Relaxed surfaces of LiHf4Sc2B12Hg2 (P-3m1)

Miller indices refer to the conventional cell with roughly a = 3.1 Å, c = 28.2 Å. A slab's termination, or an adsorbate's site, needn't be the most stable one. Unless it was free, the lattice is the bulk crystal's, which may come from another functional.

A (0001) slab (12 B, 4 Hf, 2 Hg, 1 Li and 2 Sc atoms), relaxed in r2SCAN:
21
Lattice="3.1458 0 0 -1.5729 2.7244 0 0 0 40.6417" pbc="T T F"
Hg 1.573 0.908 7.448
Sc 0 0 9.946
B 1.573 0.908 11.629
B 0 1.816 11.624
Hf 0 0 13.38
B 1.573 0.908 15.117
B 0 1.816 15.117
Hf 0 0 16.859
B 1.573 0.908 18.533
B 0 1.816 18.534
Li 0 0 20.321
B 1.573 0.908 22.108
B 0 1.816 22.108
Hf 0 0 23.782
B 1.573 0.908 25.525
B 0 1.816 25.525
Hf 0 0 27.262
B 1.573 0.908 29.018
B 0 1.816 29.012
Sc 0 0 30.696
Hg 0 1.816 33.193
